Relaxed structures: Ba3TaTi2O9

In Ba3TaTi2O9, every Ba atom was replaced by Ca or Pb. Each began in the structure of Ba3TaTi2O9, and the atoms and the lattice relaxed within its symmetry.

Ca3TaTi2O9 (P-3m1), unstable to distortion according to a learned potential, relaxed in PBEsol (Quantum ESPRESSO):
{"group": "P-3m1", "cell": {"a": 5.485, "c": 6.77}, "sites": [["Ca", "1a", 0, 0, 0], ["Ca", "2d", "1/3", "2/3", 0.3024], ["O", "3e", 0, 0.5, 0], ["O", "6i", 0.1666, 0.3331, 0.6707], ["Ta", "1b", 0, 0, 0.5], ["Ti", "2d", "1/3", "2/3", 0.8363]]}

Pb3TaTi2O9 (P-3m1), relaxed in PBEsol (Quantum ESPRESSO):
{"group": "P-3m1", "cell": {"a": 5.595, "c": 6.872}, "sites": [["O", "3e", 0, 0.5, 0], ["O", "6i", 0.1666, 0.3331, 0.6683], ["Pb", "1a", 0, 0, 0], ["Pb", "2d", "1/3", "2/3", 0.314], ["Ta", "1b", 0, 0, 0.5], ["Ti", "2d", "1/3", "2/3", 0.836]]}

Pb3TaTi2O9 (P-3m1), held on the lattice of Ba3TaTi2O9, relaxed in r2SCAN (VASP):
{"group": "P-3m1", "cell": {"a": 5.708, "c": 6.998}, "sites": [["O", "3e", 0, 0.5, 0], ["O", "6i", 0.1652, 0.3303, 0.6687], ["Pb", "1a", 0, 0, 0], ["Pb", "2d", "1/3", "2/3", 0.3012], ["Ta", "1b", 0, 0, 0.5], ["Ti", "2d", "1/3", "2/3", 0.831]]}

Pb3TaTi2O9 (P-3m1), held on the lattice of Ba3TaTi2O9, relaxed in PBEsol (Quantum ESPRESSO):
{"group": "P-3m1", "cell": {"a": 5.668, "c": 6.949}, "sites": [["O", "3e", 0, 0.5, 0], ["O", "6i", 0.1657, 0.3315, 0.6684], ["Pb", "1a", 0, 0, 0], ["Pb", "2d", "1/3", "2/3", 0.307], ["Ta", "1b", 0, 0, 0.5], ["Ti", "2d", "1/3", "2/3", 0.8334]]}
